Relaxed structures from a DFT study of the aqueous oxidation of the Ge-Si bond of GeH(GeH3)2-SiH3 (a cluster model of SiGe) by peracetic acid; 3 further explicit waters, one-step oxidation

They can include metastable forms and fragments. Learned potentials proposed many of the starting structures.

The reactants' complex (2 C, 3 Ge, 20 H, 6 O and 1 Si atoms, singlet), relaxed in B3LYP-D4 in a continuum of water:
32
pbc="F F F"
Ge -2.454 -0.954 -1.067
Ge -0.022 -0.939 -1.254
Ge 0.602 0.322 -3.247
Si 0.82 -3.171 -1.37
O -1.021 1.943 2.207
O -1.399 0.565 2.176
C -0.421 -0.264 2.595
C -0.893 -1.685 2.595
O 0.688 0.112 2.922
O 2.254 2.286 2.098
O 1.85 2.694 -0.572
O -0.844 2.659 -0.29
H -2.996 0.475 -0.853
H -2.946 -1.841 0.094
H -3.062 -1.5 -2.378
H 0.596 -0.238 -0.027
H 0.355 -0.517 -4.518
H 2.096 0.713 -3.209
H -0.229 1.618 -3.358
H 0.239 -3.872 -2.545
H 2.302 -3.179 -1.509
H 0.464 -3.937 -0.146
H 2.069 2.503 0.376
H -0.357 -2.218 1.794
H -0.62 -2.144 3.556
H -1.972 -1.762 2.423
H 3.139 1.981 2.348
H 1.647 1.575 2.399
H -0.971 2.176 1.217
H 2.214 1.948 -1.073
H -1.256 2.018 -0.889
H 0.128 2.633 -0.497

The products' complex (2 C, 3 Ge, 20 H, 6 O and 1 Si atoms, singlet), relaxed in B3LYP-D4 in a continuum of water:
32
pbc="F F F"
Ge 1.188 -0.155 2.938
Ge -0.313 1.578 2.093
Ge 0.735 3.415 0.88
Si -2.728 -0.234 1.057
O -1.452 0.788 0.862
O 0.74 -1.668 -0.382
C 1.769 -1.101 -0.754
C 3.142 -1.668 -0.537
O 1.76 0.048 -1.395
O -1.436 -2.5 -1.886
O -0.522 1.183 -1.679
O -2.201 -0.286 -3.278
H 1.615 0.213 4.373
H 0.47 -1.518 2.961
H 2.445 -0.255 2.057
H -1.278 2.077 3.197
H -0.322 4.189 0.07
H 1.82 2.88 -0.07
H 1.389 4.367 1.901
H -3.635 0.263 2.124
H -2.273 -1.599 1.427
H -3.458 -0.295 -0.231
H -0.927 1.078 -0.786
H 3.106 -2.502 0.174
H 3.829 -0.887 -0.183
H 3.523 -2.033 -1.506
H -0.703 -2.16 -1.326
H -2.1 -2.828 -1.261
H 0.814 0.437 -1.519
H -1.124 0.701 -2.298
H -1.894 -0.389 -4.191
H -1.978 -1.142 -2.831

A reactant or product on its own (3 Ge, 10 H, 1 O and 1 Si atoms, singlet), relaxed in B3LYP-D4 in a continuum of water:
15
pbc="F F F"
Si 2.103 1.177 0.585
O 1.475 -0.336 0.611
Ge -0.143 -1.077 0.139
Ge -0.425 -0.727 -2.263
Ge -1.855 -0.034 1.536
H 3.487 1.112 1.116
H 1.303 2.108 1.425
H 2.139 1.723 -0.799
H 0.077 -2.563 0.493
H -1.677 -1.486 -2.747
H -0.607 0.774 -2.557
H 0.807 -1.243 -3.032
H -2.001 1.454 1.163
H -3.205 -0.741 1.305
H -1.478 -0.141 3.027
